Relaxed surfaces of Ti3Al7 (C2/m)

Miller indices refer to the conventional cell with roughly a = 14.5 Å, b = 3.9 Å, c = 5.6 Å, beta = 99.5°. A slab's termination, or an adsorbate's site, needn't be the most stable one. Unless it was free, the lattice is the bulk crystal's, which may come from another functional.

A (510) slab (35 Al and 15 Ti atoms), relaxed in r2SCAN:
50
Lattice="5.6356 0 0 -1.2047 12.0716 0 0 0 24.1325" pbc="T T F"
Al 4.339 4.116 7.331
Al 0.188 6.532 7.312
Al 3.038 6.547 7.292
Al 1.636 8.912 7.281
Al 3.079 11.344 7.282
Ti 2.872 1.632 7.431
Al 0.13 1.733 7.397
Al 0.229 11.375 7.367
Ti 1.586 4.162 7.634
Ti 4.451 8.942 7.614
Al 4.352 0.922 9.677
Al 3.059 3.36 9.714
Al 1.606 5.8 9.73
Al 3.032 8.17 9.725
Ti 1.662 10.528 9.667
Al 0.15 3.377 9.767
Ti 4.429 5.788 9.828
Al 0.205 8.219 9.795
Al 4.525 10.651 9.775
Ti 1.584 1.057 9.861
Ti 1.648 7.402 11.945
Al 0.176 0.245 12.049
Al 3.041 0.205 11.997
Al 3.143 9.86 12.008
Al 1.613 2.655 12.066
Ti 4.431 2.655 12.066
Al 0.185 5.105 12.136
Al 3.05 5.064 12.083
Al 4.514 7.52 12.125
Ti 0.373 9.979 12.188
Ti 1.642 4.253 14.272
Al 1.817 9.161 14.338
Ti 3.228 11.593 14.305
Al 0.168 1.949 14.418
Al 3.077 1.932 14.366
Al 3.132 6.73 14.358
Al 4.626 9.211 14.408
Al 0.416 11.581 14.403
Al 4.51 4.387 14.456
Ti 0.359 6.853 14.465
Ti 1.641 1.147 16.498
Ti 3.206 8.439 16.518
Al 3.097 3.576 16.736
Ti 0.354 3.677 16.702
Al 4.523 1.193 16.802
Al 1.793 6.006 16.765
Al -1.016 10.834 16.84
Al 1.833 10.849 16.821
Al 4.578 6.036 16.85
Al 0.386 8.468 16.851

A (11-2) slab (35 Al and 15 Ti atoms), relaxed in r2SCAN:
50
Lattice="7.4988 0 0 2.9266 9.1555 0 0 0 23.9101" pbc="T T F"
Al 2.113 1.795 7.238
Al 1.459 4.555 7.224
Al 3.584 6.392 7.187
Al 8.392 7.311 7.225
Al 6.849 2.759 7.281
Al 4.832 0.936 7.385
Ti 4.091 3.736 7.429
Al 5.648 8.221 7.393
Ti 6.319 5.463 7.483
Ti 2.943 9.148 7.576
Al 1.723 0.256 9.626
Al 3.044 4.839 9.643
Al 2.454 7.534 9.645
Al 6.437 1.179 9.691
Al 3.769 2.055 9.652
Ti 1.034 2.966 9.717
Al 5.773 3.905 9.66
Al 7.834 5.718 9.675
Ti 5.047 6.688 9.664
Ti 7.383 8.428 9.698
Ti 3.139 0.54 11.911
Al 2.719 3.242 11.912
Al 6.759 6.917 11.946
Al 4.084 7.807 11.948
Al 0.558 1.398 11.955
Ti 5.475 2.256 11.999
Al 7.458 4.145 11.963
Al 4.782 5.035 11.964
Ti 2.021 5.976 11.955
Al 8.822 8.71 11.998
Al 2.177 1.617 14.219
Ti 4.159 3.524 14.212
Ti 6.494 5.264 14.246
Al 3.707 6.234 14.235
Ti 3.009 8.986 14.193
Al 4.845 0.741 14.258
Al 6.891 2.541 14.284
Al 1.588 4.418 14.265
Al 8.498 7.113 14.268
Al 5.769 8.047 14.25
Ti 1.1 2.804 16.335
Ti 5.222 6.488 16.427
Al 3.783 1.86 16.525
Al 5.893 3.731 16.517
Ti 7.451 8.216 16.481
Al 1.766 0.037 16.629
Al 6.501 1.001 16.672
Al 3.149 4.641 16.685
Al 7.957 5.56 16.723
Al 2.584 7.397 16.686

A (310) slab (28 Al and 12 Ti atoms), relaxed in r2SCAN:
40
Lattice="5.6356 0 0 -1.2047 9.2247 0 0 0 26.3254" pbc="T T F"
Al 0.007 2.087 7.39
Ti 2.783 2.146 7.536
Al 3.028 9.023 7.917
Al 0.214 9.087 7.98
Al 1.619 6.713 8.486
Ti 4.45 6.796 8.784
Al 0.202 4.389 8.982
Al 3.066 4.431 9.124
Al 4.338 2.045 9.805
Ti 1.577 2.189 9.938
Ti 1.65 8.861 10.407
Al -1.123 9.012 10.465
Al 3.035 6.601 11.031
Al 0.2 6.669 11.087
Al 1.608 4.303 11.604
Ti 4.436 4.305 11.688
Al 3.043 1.916 12.217
Al 0.178 1.976 12.256
Al 3.143 8.801 12.818
Ti 0.37 8.957 12.962
Ti 1.651 6.393 13.364
Al 4.514 6.55 13.507
Al 0.184 4.21 14.109
Al 3.048 4.15 14.069
Ti 4.426 1.821 14.638
Al 1.618 1.823 14.722
Al 1.822 8.682 15.239
Al -1.014 8.75 15.295
Al 3.145 6.339 15.86
Ti 0.372 6.49 15.919
Ti 1.649 3.937 16.387
Al 4.524 4.081 16.521
Al 0.16 1.695 17.202
Al 3.024 1.737 17.343
Ti 3.207 8.555 17.541
Al 0.403 8.637 17.839
Al 1.808 6.264 18.346
Al 4.629 6.327 18.408
Ti 0.443 3.98 18.79
Al 3.219 4.039 18.936

A (30-1) slab (42 Al and 18 Ti atoms), relaxed in r2SCAN:
60
Lattice="3.8932 0 0 0 20.3504 0 0 0 24.7549" pbc="T T F"
Al 0 14.201 7.326
Al 0 1.956 7.393
Al 1.947 3.963 7.422
Al 0 5.908 7.384
Al 1.947 8.009 7.437
Al 0 10.136 7.409
Al 0 18.199 7.441
Ti 1.947 20.18 7.406
Ti 1.947 12.217 7.502
Ti 1.947 16.182 7.585
Al 1.947 2 9.313
Ti 0 7.911 9.321
Al 1.947 10.061 9.302
Ti 0 0.062 9.445
Al 0 12.146 9.372
Al 1.947 14.159 9.391
Al 0 16.2 9.41
Al 1.947 18.3 9.408
Ti 0 4.009 9.491
Al 1.947 5.998 9.472
Al 0 10.141 11.264
Ti 1.947 16.138 11.307
Al 0 18.25 11.346
Al 0 1.999 11.41
Al 1.947 4.015 11.417
Al 0 6.111 11.427
Ti 1.947 8.231 11.426
Ti 1.947 12.183 11.38
Al 1.947 20.338 11.386
Al 0 14.216 11.472
Ti 0 3.951 13.329
Al 1.947 6.072 13.328
Al 0 8.167 13.338
Al 1.947 10.184 13.345
Al 1.947 18.317 13.283
Ti 0 0 13.375
Al 0 12.195 13.368
Al 1.947 14.283 13.409
Ti 0 16.395 13.448
Al 1.947 2.042 13.491
Al 0 6.185 15.283
Ti 1.947 8.174 15.264
Ti 1.947 12.12 15.31
Al 0 14.233 15.347
Al 1.947 16.333 15.345
Al 1.947 0.037 15.383
Ti 1.947 4.271 15.434
Al 0 10.183 15.442
Al 0 18.374 15.364
Al 0 2.121 15.453
Ti 0 16.351 17.17
Al 1.947 2.047 17.346
Al 0 4.173 17.318
Al 0 8.22 17.333
Ti 0 12.353 17.349
Al 1.947 14.334 17.314
Ti 0 20.316 17.253
Al 1.947 6.274 17.371
Al 1.947 10.226 17.362
Al 1.947 18.332 17.429

A (510) slab (28 Al and 12 Ti atoms), relaxed in r2SCAN:
40
Lattice="5.6356 0 0 -1.2047 12.0716 0 0 0 21.8295" pbc="T T F"
Al 4.335 4.113 7.33
Al 0.189 6.532 7.312
Al 3.031 6.546 7.295
Al 1.628 8.906 7.305
Al 3.072 11.341 7.299
Ti 2.867 1.634 7.414
Al 0.119 1.736 7.397
Al 0.21 11.365 7.388
Ti 1.584 4.159 7.638
Ti 4.442 8.934 7.633
Al 4.344 0.923 9.678
Al 3.057 3.356 9.714
Al 1.609 5.806 9.732
Ti 1.647 10.527 9.675
Al 0.147 3.373 9.767
Ti 4.434 5.786 9.796
Al 0.207 8.217 9.816
Al 3.032 8.172 9.762
Al 4.516 10.652 9.789
Ti 1.579 1.057 9.862
Al 3.02 0.231 12.014
Ti 4.427 2.662 12.033
Ti 1.648 7.391 11.968
Al 3.142 9.867 12.041
Al 0.194 0.276 12.068
Al 1.618 2.642 12.098
Al 0.169 5.092 12.115
Al 3.079 5.075 12.063
Al 4.518 7.525 12.152
Ti 0.375 9.992 12.155
Ti 1.642 4.289 14.192
Ti 3.215 11.586 14.197
Al 3.107 6.712 14.432
Ti 0.359 6.814 14.415
Al 1.811 9.154 14.442
Al 0.195 1.902 14.534
Al 3.037 1.916 14.517
Al 4.527 4.335 14.5
Al 4.585 9.179 14.53
Al 0.394 11.613 14.524

A (510) slab with H added as an adsorbate (28 Al, 1 H and 12 Ti atoms), relaxed in r2SCAN with the first 20 atoms held:
41
Lattice="5.6356 0 0 -1.2047 12.0716 0 0 0 21.8295" pbc="T T F"
Al 3.031 6.546 6.045
Al 3.072 11.341 6.049
Al 0.119 1.736 6.147
Al 4.335 4.113 6.08
Al 0.189 6.532 6.062
Al 1.628 8.906 6.055
Al 0.21 11.365 6.138
Ti 2.867 1.634 6.164
Ti 1.584 4.159 6.388
Ti 4.442 8.934 6.383
Al 4.344 0.923 8.428
Ti 1.647 10.527 8.425
Al 0.147 3.373 8.517
Al 3.057 3.356 8.464
Al 1.609 5.806 8.482
Ti 4.434 5.786 8.546
Al 3.032 8.172 8.512
Al 4.516 10.652 8.539
Ti 1.579 1.057 8.612
Al 0.207 8.217 8.566
Ti 1.662 7.393 10.716
Al 3.021 0.227 10.763
Al 0.194 0.275 10.819
Al 1.613 2.643 10.838
Ti 4.424 2.666 10.787
Al 3.076 5.073 10.814
Al 3.146 9.866 10.8
Al 0.173 5.097 10.871
Al 4.531 7.533 10.876
Ti 0.379 9.99 10.907
Ti 1.641 4.29 12.957
Ti 3.219 11.599 12.952
Al 3.142 6.755 13.128
Al 4.515 4.351 13.24
Ti 0.355 6.843 13.153
Al 1.81 9.163 13.224
Al 0.195 1.917 13.289
Al 3.041 1.919 13.265
Al 4.592 9.216 13.308
Al 0.396 11.62 13.283
H 1.627 5.811 14.044

A (510) slab with H added as an adsorbate (28 Al, 1 H and 12 Ti atoms), relaxed in r2SCAN with the first 20 atoms held:
41
Lattice="5.6356 0 0 -1.2047 12.0716 0 0 0 21.8295" pbc="T T F"
Al 3.031 6.546 6.045
Al 3.072 11.341 6.049
Al 0.119 1.736 6.147
Al 4.335 4.113 6.08
Al 0.189 6.532 6.062
Al 1.628 8.906 6.055
Al 0.21 11.365 6.138
Ti 2.867 1.634 6.164
Ti 1.584 4.159 6.388
Ti 4.442 8.934 6.383
Al 4.344 0.923 8.428
Ti 1.647 10.527 8.425
Al 0.147 3.373 8.517
Al 3.057 3.356 8.464
Al 1.609 5.806 8.482
Ti 4.434 5.786 8.546
Al 3.032 8.172 8.512
Al 4.516 10.652 8.539
Ti 1.579 1.057 8.612
Al 0.207 8.217 8.566
Ti 1.65 7.405 10.73
Al 3.017 0.226 10.768
Al 0.197 0.273 10.823
Al 1.62 2.642 10.849
Ti 4.431 2.66 10.781
Al 3.08 5.075 10.81
Al 3.144 9.88 10.761
Al 0.173 5.103 10.878
Al 4.512 7.527 10.892
Ti 0.372 9.983 10.927
Ti 1.652 4.291 12.948
Ti 3.217 11.577 12.955
Al 4.538 4.341 13.244
Al 3.112 6.687 13.152
Ti 0.342 6.869 13.168
Al 1.84 9.164 13.158
Al 4.552 9.186 13.246
Al 0.205 1.908 13.287
Al 3.042 1.917 13.268
Al 0.4 11.612 13.276
H 0.529 8.428 14.243

A (510) slab with N added as an adsorbate (28 Al, 1 N and 12 Ti atoms), relaxed in r2SCAN with the first 20 atoms held:
41
Lattice="5.6356 0 0 -1.2047 12.0716 0 0 0 21.8295" pbc="T T F"
Al 3.031 6.546 6.045
Al 3.072 11.341 6.049
Al 0.119 1.736 6.147
Al 4.335 4.113 6.08
Al 0.189 6.532 6.062
Al 1.628 8.906 6.055
Al 0.21 11.365 6.138
Ti 2.867 1.634 6.164
Ti 1.584 4.159 6.388
Ti 4.442 8.934 6.383
Al 4.344 0.923 8.428
Ti 1.647 10.527 8.425
Al 0.147 3.373 8.517
Al 3.057 3.356 8.464
Al 1.609 5.806 8.482
Ti 4.434 5.786 8.546
Al 3.032 8.172 8.512
Al 4.516 10.652 8.539
Ti 1.579 1.057 8.612
Al 0.207 8.217 8.566
Ti 1.656 7.406 10.72
Al 3.014 0.226 10.766
Al 0.191 0.274 10.822
Ti 4.419 2.653 10.764
Al 3.075 5.072 10.827
Al 3.134 9.865 10.787
Al 1.614 2.634 10.852
Al 0.194 5.085 10.878
Al 4.522 7.529 10.873
Ti 0.359 9.993 10.905
Ti 3.216 11.589 12.951
Ti 1.683 4.293 13.066
Al 4.517 4.267 13.149
Al 3.156 6.726 13.245
Al 1.793 9.211 13.151
Al 0.198 1.878 13.293
Al 3.056 1.884 13.29
Ti 0.382 6.819 13.257
Al 0.389 11.609 13.287
Al 4.561 9.203 13.361
N 1.699 5.85 14.114

A (510) slab with N added as an adsorbate (28 Al, 1 N and 12 Ti atoms), relaxed in r2SCAN with the first 20 atoms held:
41
Lattice="5.6356 0 0 -1.2047 12.0716 0 0 0 21.8295" pbc="T T F"
Al 3.031 6.546 6.045
Al 3.072 11.341 6.049
Al 0.119 1.736 6.147
Al 4.335 4.113 6.08
Al 0.189 6.532 6.062
Al 1.628 8.906 6.055
Al 0.21 11.365 6.138
Ti 2.867 1.634 6.164
Ti 1.584 4.159 6.388
Ti 4.442 8.934 6.383
Al 4.344 0.923 8.428
Ti 1.647 10.527 8.425
Al 0.147 3.373 8.517
Al 3.057 3.356 8.464
Al 1.609 5.806 8.482
Ti 4.434 5.786 8.546
Al 3.032 8.172 8.512
Al 4.516 10.652 8.539
Ti 1.579 1.057 8.612
Al 0.207 8.217 8.566
Ti 1.632 7.387 10.698
Al 3.016 0.226 10.767
Al 0.188 0.266 10.811
Al 1.632 2.638 10.848
Ti 4.441 2.69 10.823
Al 0.172 5.093 10.839
Al 3.069 5.09 10.814
Al 3.131 9.86 10.8
Al 4.502 7.525 10.879
Ti 0.365 9.981 10.913
Ti 3.206 11.586 12.952
Ti 1.567 4.272 13.071
Al 3.071 6.8 13.058
Al 0.186 1.821 13.196
Ti 0.28 6.842 13.245
Al 3.038 1.896 13.34
Al 4.345 4.348 13.341
Al 1.774 9.187 13.26
Al 0.391 11.602 13.292
Al 4.567 9.24 13.352
N 0.271 5.159 14.073
